Relaxed surfaces of BLiBe2O4 (I-42m)

Miller indices refer to the conventional cell with roughly a = 4.0 Å, c = 7.1 Å. A slab's termination, or an adsorbate's site, needn't be the most stable one. Unless it was free, the lattice is the bulk crystal's, which may come from another functional.

A (110) slab (4 B, 8 Be, 4 Li and 16 O atoms), relaxed in r2SCAN with the first 16 atoms held:
32
Lattice="4.514 0 0 -1.0417 4.3921 0 0 0 24.0746" pbc="T T F"
O 2.439 1.64 9.829
Be 2.257 0 10.046
Be -0.521 2.196 10.046
O -0.339 3.836 10.262
B 0 0 11.446
O 0.031 1.484 11.446
Li 1.736 2.196 11.446
O 2.035 4.02 11.446
O -0.339 3.836 12.629
Be 2.257 0 12.845
Be -0.521 2.196 12.845
O 2.439 1.64 13.062
Li 0 0 14.245
O 0.299 1.824 14.245
B 1.736 2.196 14.245
O 1.767 3.68 14.245
O -0.237 3.756 7
Be 2.07 0.053 7.421
O 2.45 1.631 7.44
Be 3.899 2.366 7.421
Li 4.488 0.021 8.56
B 1.734 2.198 8.632
O 0.305 1.81 8.656
O 1.782 3.678 8.656
O 2.439 1.64 15.434
Be -0.522 2.203 15.664
Be 1.209 4.391 15.664
O -0.316 3.819 15.924
B 4.327 0.148 16.728
O 0.068 1.458 16.971
O 2.069 3.99 16.971
Li 1.801 2.145 17.201

A (102) slab (8 B, 16 Be, 8 Li and 32 O atoms), relaxed in r2SCAN:
64
Lattice="3.959 0 0 0 10.6232 0 0 0 23.5181" pbc="T T F"
Li 3.846 2.332 6.896
O 3.452 6.424 6.942
O 2.812 3.848 7.065
O 2.897 0.798 7.261
Be 3.795 4.932 7.312
O 3.128 8.779 7.291
Be 3.791 10.214 7.441
B 3.839 7.591 7.457
Li 1.992 6.116 8.25
Be 1.999 3.51 8.348
O 1.133 10.233 8.334
B 2.001 0.886 8.381
O 0.89 7.631 8.431
O 1.141 2.077 8.455
Be 1.958 8.848 8.514
O 0.851 4.735 8.56
O 2.798 0.855 9.669
Be 0.003 2.067 9.695
O 3.137 3.486 9.669
B 0.006 4.697 9.776
O 3.115 5.941 9.859
Be 0.003 7.347 9.884
O 2.838 8.584 9.913
Li 0.008 10.071 9.871
Li 1.978 3.245 11.041
O 0.835 4.701 11.011
O 1.15 7.337 11.034
Be 1.988 0.602 11.069
O 0.843 1.793 11.147
Be 1.979 5.891 11.093
B 1.99 8.558 11.151
O 1.162 9.777 11.239
O 3.141 0.551 12.279
B 0.011 1.77 12.367
Be 0 4.437 12.426
O 2.823 8.535 12.371
Be 0.009 9.726 12.449
O 3.129 2.991 12.484
O 2.814 5.627 12.507
Li 3.958 7.083 12.477
Li 1.988 0.257 13.647
O 0.858 1.744 13.605
Be 1.982 2.981 13.634
O 1.136 4.387 13.659
B 1.985 5.631 13.742
O 1.157 6.842 13.849
Be 1.982 8.261 13.823
O 0.818 9.473 13.849
Be 3.938 1.48 15.005
O 2.831 5.593 14.958
O 2.869 2.697 15.087
O 3.121 8.251 15.063
B 0.022 9.442 15.137
O 3.113 0.095 15.184
Be 0.019 6.818 15.17
Li 0.012 4.212 15.268
Be 1.812 0.114 16.077
B 1.859 2.737 16.061
O 1.149 1.549 16.227
Be 1.816 5.396 16.206
O 0.917 9.53 16.257
O 0.832 6.48 16.453
O 1.473 3.904 16.576
Li 1.867 7.996 16.622

A (103) slab (12 B, 24 Be, 12 Li and 48 O atoms), relaxed in r2SCAN with the first 38 atoms held:
96
Lattice="7.1919 0 0 2.1794 7.6122 0 0 0 26.2256" pbc="T T F"
O 1.327 2.868 10.901
O 2.417 6.674 10.901
Li 2.397 1.373 11.085
Li 3.487 5.179 11.085
O 4.097 2.075 11.27
O 5.186 5.881 11.27
Be 4.904 0.655 11.592
Be 5.993 4.461 11.592
O 6.508 1.066 11.758
O 7.598 4.872 11.758
B 1.308 3.744 12.099
B 2.397 7.55 12.099
O 1.58 0.418 12.44
O 2.67 4.224 12.44
Be 3.814 3.026 12.606
Be 4.904 6.832 12.606
O 5.25 3.804 12.928
O 6.339 7.61 12.928
Li 6.32 2.309 13.113
Li 7.41 6.115 13.113
O 8.02 3.011 13.297
O 9.109 6.817 13.297
Be 1.635 1.591 13.62
Be 2.724 5.397 13.62
O 3.239 2.002 13.785
O 4.329 5.808 13.785
B 4.141 0.874 14.127
B 5.23 4.68 14.127
O 5.503 1.354 14.468
O 6.593 5.16 14.468
Be 6.647 0.156 14.634
Be 7.737 3.962 14.634
O 0.891 0.934 14.956
O 1.981 4.74 14.956
Li 3.051 3.245 15.14
Li 4.141 7.051 15.14
O 3.661 0.141 15.325
O 4.751 3.947 15.325
Li 4.191 6.399 6.7
O 3.318 0.094 7.229
O 4.647 4.232 7.245
O 6.811 2.694 7.583
Be 5.224 2.9 7.614
O 7.932 6.549 7.628
Be 6.358 6.595 7.734
B 7.751 2.043 8.284
O 1.905 2.373 8.337
B 8.863 5.858 8.31
O 3.029 6.192 8.324
Be 3.081 1.138 8.371
Be 4.241 4.927 8.538
Li 5.636 0.506 8.823
O 4.52 1.968 8.802
Li 6.728 4.253 8.8
O 5.675 5.749 8.932
O 7.346 1.104 9.265
O 8.455 4.916 9.263
Be 2.101 3.51 9.542
Be 3.201 7.354 9.576
O 2.563 0.142 9.762
O 3.651 3.941 9.751
B 4.549 2.8 10.044
B 5.651 6.635 10.088
O 5.937 3.284 10.362
O 7.04 7.122 10.392
Be 7.055 2.103 10.621
Be 8.142 5.917 10.628
Be 5.595 2.526 15.6
Be 6.677 6.331 15.603
O 7.169 2.966 15.833
O 8.248 6.741 15.865
B 0.899 1.818 16.138
B 1.977 5.596 16.181
O 2.264 2.286 16.462
O 3.343 6.088 16.476
Be 3.357 1.125 16.653
Be 4.433 4.909 16.677
O 4.815 1.823 16.967
O 5.887 5.655 16.958
O 0.42 1.079 17.296
Li 5.932 0.363 17.442
Li 7.021 4.224 17.394
O 1.551 4.873 17.421
Be 3.365 7.235 17.698
Be 2.346 3.41 17.846
O 2.892 0.049 17.913
B 4.965 2.859 17.915
O 3.992 3.839 17.877
B 6.04 6.644 17.945
Be 7.483 2.161 18.492
O 6.129 2.947 18.586
Be 8.634 6.025 18.612
O 7.17 6.703 18.661
O 1.611 2.652 18.996
O 2.627 6.855 18.974
Li 2.078 0.891 19.521
